Relaxed structures: Fm-3m AcH2(110) on R-3m RbTbSe2(10-14)

3 cells of AcH2(110) on 2 of RbTbSe2(10-14), with [1-10] along [1-210]; the film is strained by +4.8% and +1.0% in the plane and −1.7% along its normal. The learned potential PET-MAD placed the film on the substrate, for up to three pairs of terminations. DFT then relaxed up to 6 Å on each side of the interface, with the rest of the substrate held and the rest of the film rigid, and the same atoms of each slab alone.

The interface (18 Ac, 36 H, 12 Rb, 24 Se and 12 Tb atoms), relaxed in r2SCAN+rVV10:
102
Lattice="4.2151 0 0 0 18.5577 0 0 0 43.2" pbc="T T F"
Se 0.002 2.417 7.295
Rb 2.113 8.933 7.288
Se 0.002 11.695 7.295
Rb 2.113 18.212 7.288
Se 0 6.226 7.74
Se 0 15.505 7.74
Tb 2.106 4.225 7.774
Tb 2.106 13.504 7.774
Se 2.107 4.298 10.53
Se 2.107 13.577 10.53
Rb 0.001 1.586 10.603
Tb 4.213 6.304 10.62
Rb 0.001 10.864 10.603
Tb 4.213 15.583 10.62
Se 2.106 8.229 10.831
Se 2.106 17.508 10.831
Se 0 6.203 13.527
Se 0 15.482 13.527
Rb 2.108 3.535 13.742
Tb 2.108 8.174 13.742
Rb 2.108 12.813 13.742
Tb 2.108 17.453 13.742
Se 0 0.866 13.957
Se 0 10.144 13.957
Se 2.108 8.118 16.635
Se 2.108 17.397 16.635
Tb 0 0.81 16.85
Rb 0 5.449 16.85
Tb 0 10.089 16.85
Rb 0 14.728 16.85
Se 2.108 2.78 17.065
Se 2.108 12.059 17.065
Se 4.215 9.995 19.7
Se 4.215 0.761 19.786
Rb 2.107 7.343 19.94
Tb 2.107 11.957 19.922
Rb 2.107 16.636 19.898
Tb 2.107 2.719 19.962
Se 0 13.911 20.092
Se 4.214 4.705 20.197
Se 2.107 2.776 22.88
Rb 0 9.309 22.851
Se 2.107 11.838 22.864
Tb 4.215 13.781 22.92
Se 2.107 15.729 23.038
Tb 0 4.819 23.065
Rb 4.214 18.486 23.308
Se 2.107 6.71 23.383
H 4.214 13.854 25.314
H 4.214 4.261 25.384
H 4.214 10.282 25.819
H 4.214 1.35 25.902
Ac 2.106 2.73 25.974
H 4.214 7.541 26.036
Ac 2.107 8.833 25.998
Ac 2.107 15.319 26.038
H 4.214 16.685 25.975
H 2.106 4.397 27.812
H 2.107 10.539 27.828
Ac 4.214 11.995 27.803
H 2.107 13.499 27.778
H 2.106 1.199 27.922
Ac 4.214 5.878 27.88
H 2.106 7.331 27.896
Ac 4.214 18.296 27.901
H 2.107 16.835 27.982
Ac 2.107 2.817 29.937
H 4.214 4.325 29.925
H 4.214 7.411 29.901
Ac 2.107 8.967 29.924
H 4.214 10.531 29.872
H 4.214 13.562 29.873
Ac 2.107 15.111 29.916
H 4.215 16.677 29.937
H 4.214 1.28 29.961
Ac 0.001 5.872 31.932
Ac 0.001 12.058 31.932
Ac 0.001 18.244 31.932
H 2.102 1.212 31.969
H 2.107 4.344 31.97
H 2.102 7.398 31.969
H 2.107 10.53 31.97
H 2.102 13.584 31.969
H 2.107 16.716 31.97
H 4.214 1.261 34.006
Ac 2.109 2.78 34.024
H 4.207 4.299 34.006
H 4.214 7.446 34.006
Ac 2.109 8.966 34.024
H 4.207 10.485 34.006
H 4.214 13.632 34.006
Ac 2.109 15.152 34.024
H 4.207 16.671 34.006
Ac 0.002 5.876 35.883
Ac 0.002 12.062 35.883
Ac 0.002 18.248 35.883
H 2.105 1.085 35.954
H 2.109 4.481 35.959
H 2.105 7.271 35.954
H 2.109 10.667 35.959
H 2.105 13.457 35.954
H 2.109 16.853 35.959

The strained slab of Fm-3m AcH2(110) alone (18 Ac and 36 H atoms), relaxed in r2SCAN+rVV10:
54
Lattice="4.2151 0 0 0 18.5577 0 0 0 23.04" pbc="T T F"
H 4.214 1.378 6.484
H 4.214 4.164 6.484
H 4.214 7.564 6.484
H 4.214 10.35 6.484
H 4.214 13.75 6.484
H 4.214 16.536 6.484
Ac 2.106 2.771 6.601
Ac 2.106 8.957 6.601
Ac 2.106 15.143 6.601
H 2.106 1.2 8.448
Ac 4.214 5.863 8.415
H 2.106 7.386 8.448
Ac 4.214 12.049 8.415
H 2.106 13.572 8.448
Ac 4.214 18.235 8.415
H 2.106 4.339 8.451
H 2.106 10.525 8.451
H 2.106 16.711 8.451
H 4.214 1.23 10.496
Ac 2.107 2.768 10.514
H 4.214 4.307 10.495
H 4.214 7.416 10.496
Ac 2.107 8.954 10.514
H 4.214 10.493 10.495
H 4.214 13.602 10.496
Ac 2.107 15.14 10.514
H 4.214 16.679 10.495
H 2.102 1.2 12.539
H 2.107 4.332 12.54
Ac 0.001 5.86 12.502
H 2.102 7.386 12.539
H 2.107 10.518 12.54
Ac 0.001 12.046 12.502
H 2.102 13.572 12.539
H 2.107 16.704 12.54
Ac 0.001 18.232 12.502
H 4.214 1.249 14.576
Ac 2.109 2.769 14.594
H 4.208 4.287 14.576
H 4.214 7.435 14.576
Ac 2.109 8.955 14.594
H 4.208 10.473 14.576
H 4.214 13.621 14.576
Ac 2.109 15.14 14.594
H 4.208 16.659 14.576
H 2.106 1.073 16.523
H 2.109 4.469 16.529
Ac 0.002 5.864 16.453
H 2.106 7.259 16.523
H 2.109 10.655 16.529
Ac 0.002 12.05 16.453
H 2.106 13.445 16.523
H 2.109 16.841 16.529
Ac 0.002 18.236 16.453
